Relaxed crystal structures

NaLi2BN2 (I4/mmm), relaxed in r2SCAN+rVV10:
{"group": "I4/mmm", "cell": {"a": 3.611, "c": 9.499}, "sites": [["Na", "2b", 0, 0, 0.5], ["Li", "4d", 0, 0.5, 0.25], ["B", "2a", 0, 0, 0], ["N", "4e", 0, 0, 0.1406]]}

Li3BN2 (C2/m), relaxed in r2SCAN+rVV10:
{"group": "C2/m", "cell": {"a": 4.883, "b": 4.98, "c": 4.657, "beta": 104.7}, "sites": [["Li", "2b", 0, 0.5, 0], ["Li", "4h", 0, 0.2479, 0.5], ["B", "2a", 0, 0, 0], ["N", "4i", 0.2047, 0, 0.2532]]}

LiBeBN2 (Cmme), relaxed in r2SCAN+rVV10:
{"group": "Cmme", "cell": {"a": 4.64, "b": 8.736, "c": 4.842}, "sites": [["Be", "4a", 0.25, 0, 0], ["Li", "4b", 0.25, 0, 0.5], ["B", "4g", 0, 0.25, 0.2071], ["N", "8m", 0, 0.0977, 0.2051]]}

Li7BeB3N6 (C2), relaxed in r2SCAN+rVV10:
{"group": "C2", "cell": {"a": 14.366, "b": 4.909, "c": 4.683, "beta": 107.98}, "sites": [["Be", "2b", 0, 0.25, 0.5], ["Li", "2b", 0, 0.7343, 0.5], ["Li", "4c", 0.1679, 0.2488, 0.4887], ["Li", "4c", 0.1613, 0.7394, 0.4842], ["Li", "4c", 0.1671, 0.0229, 0.9787], ["B", "2a", 0, 0.0181, 0], ["B", "4c", 0.1586, 0.4854, 0.9857], ["N", "4c", 0.0558, 0.0199, 0.2866], ["N", "4c", 0.0951, 0.4531, 0.7132], ["N", "4c", 0.2304, 0.4974, 0.2479]]}

Li7ZnB3N6 (C2), relaxed in r2SCAN+rVV10:
{"group": "C2", "cell": {"a": 14.718, "b": 5.049, "c": 4.654, "beta": 106.17}, "sites": [["Zn", "2b", 0, 0.25, 0.5], ["Li", "2b", 0, 0.7361, 0.5], ["Li", "4c", 0.1703, 0.2435, 0.4927], ["Li", "4c", 0.1649, 0.7345, 0.4907], ["Li", "4c", 0.1696, -0.0271, 1.0015], ["B", "2a", 0, -0.0055, 0], ["B", "4c", 0.1648, 0.4823, 0.9942], ["N", "4c", 0.0667, -0.0032, 0.2633], ["N", "4c", 0.1034, 0.4879, 0.7224], ["N", "4c", 0.2338, 0.491, 0.2515]]}

LiBeBN2 (I-4m2), relaxed in r2SCAN+rVV10:
{"group": "I-4m2", "cell": {"a": 3.267, "c": 8.769}, "sites": [["Be", "2c", 0, 0.5, 0.25], ["Li", "2d", 0, 0.5, 0.75], ["B", "2a", 0, 0, 0], ["N", "4e", 0, 0, 0.1518]]}

Li8B2N4(CN2) (C2/m), relaxed in r2SCAN+rVV10:
{"group": "C2/m", "cell": {"a": 4.893, "b": 15.127, "c": 4.593, "beta": 105.93}, "sites": [["Li", "4g", 0, 0.1868, 0], ["Li", "4h", 0, 0.0862, 0.5], ["Li", "4h", 0, 0.2526, 0.5], ["Li", "4h", 0, 0.4175, 0.5], ["B", "4g", 0, 0.3386, 0], ["C", "2a", 0, 0, 0], ["N", "4i", 0.1738, 0, 0.2513], ["N", "8j", 0.2076, 0.3315, 0.2577]]}

Li3BN2 (C2/c), relaxed in r2SCAN+rVV10:
{"group": "I2/a", "cell": {"a": 9.284, "b": 5.022, "c": 4.866, "beta": 104.52}, "sites": [["Li", "4e", 0.25, 0.5535, 0], ["Li", "8f", 0.4945, 0.2486, -0.0001], ["B", "4e", 0.25, 0.008, 0], ["N", "8f", 0.3764, -0.007, 0.2052]]}

Li2CuBN2 (C2/m), relaxed in r2SCAN+rVV10:
{"group": "C2/m", "cell": {"a": 4.766, "b": 5.462, "c": 4.454, "beta": 101.16}, "sites": [["Cu", "2b", 0, 0.5, 0], ["Li", "4h", 0, 0.2494, 0.5], ["B", "2a", 0, 0, 0], ["N", "4i", 0.214, 0, 0.2502]]}

Li3BN2 (C2/m), relaxed in r2SCAN+rVV10:
{"group": "C2/m", "cell": {"a": 9.21, "b": 3.346, "c": 3.582, "beta": 97.85}, "sites": [["Li", "2d", 0, 0.5, 0.5], ["Li", "4i", 0.2469, 0, 0.7495], ["B", "2a", 0, 0, 0], ["N", "4i", 0.1273, 0, 0.2293]]}
